Relaxed crystal structures

DyH2I (R-3m), relaxed in optB86b-vdW:
{"group": "R-3m", "cell": {"a": 3.832, "c": 32.947}, "sites": [["Dy", "6c", 0, 0, 0.119], ["H", "6c", 0, 0, 0.1862], ["H", "6c", 0, 0, 0.4568], ["I", "6c", 0, 0, 0.2799]]}

KDyTe2 (R-3m), relaxed in optB86b-vdW:
{"group": "R-3m", "cell": {"a": 4.457, "c": 24.282}, "sites": [["K", "3a", 0, 0, 0], ["Dy", "3b", 0, 0, 0.5], ["Te", "6c", 0, 0, 0.2373]]}

KDyO2 (R-3m), relaxed in optB86b-vdW:
{"group": "R-3m", "cell": {"a": 3.453, "c": 18.519}, "sites": [["K", "3a", 0, 0, 0], ["Dy", "3b", 0, 0, 0.5], ["O", "6c", 0, 0, 0.2293]]}

DyClF2 (Cmcm), relaxed in optB86b-vdW:
{"group": "Cmcm", "cell": {"a": 3.717, "b": 9.773, "c": 6.84}, "sites": [["Dy", "4c", 0, 0.2384, 0.25], ["Cl", "4c", 0, 0.9535, 0.25], ["F", "8f", 0, 0.3221, 0.5662]]}

DyClF2 (P21/m), relaxed in optB86b-vdW:
{"group": "P2_1/m", "cell": {"a": 5.737, "b": 3.696, "c": 6.384, "beta": 112.49}, "sites": [["Dy", "2e", 0.8202, 0.25, 0.1531], ["F", "2e", 0.9293, 0.25, 0.8466], ["F", "2e", 0.3924, 0.25, 0.0598], ["Cl", "2e", 0.2606, 0.25, 0.5574]]}

CsDyS2 (P63/mmc), relaxed in optB86b-vdW:
{"group": "P6_3/mmc", "cell": {"a": 4.05, "c": 15.947}, "sites": [["Cs", "2c", "1/3", "2/3", 0.25], ["Dy", "2a", 0, 0, 0], ["S", "4f", "1/3", "2/3", 0.5922]]}

CsDyS2 (R-3m), relaxed in optB86b-vdW:
{"group": "R-3m", "cell": {"a": 4.051, "c": 23.967}, "sites": [["Cs", "3a", 0, 0, 0], ["Dy", "3b", 0, 0, 0.5], ["S", "6c", 0, 0, 0.228]]}

DyBr2Cl (C2/m), relaxed in optB86b-vdW:
{"group": "C2/m", "cell": {"a": 7.056, "b": 11.897, "c": 6.703, "beta": 110.13}, "sites": [["Dy", "4g", 0, 0.1648, 0], ["Br", "8j", 0.2453, 0.1706, 0.7497], ["Cl", "4i", 0.213, 0, 0.2378]]}

DyBr2Cl (C2/m), relaxed in r2SCAN+rVV10:
{"group": "C2/m", "cell": {"a": 7.098, "b": 11.903, "c": 6.703, "beta": 110}, "sites": [["Dy", "4g", 0, 0.165, 0], ["Br", "8j", 0.2442, 0.1719, 0.7506], ["Cl", "4i", 0.2084, 0, 0.2367]]}
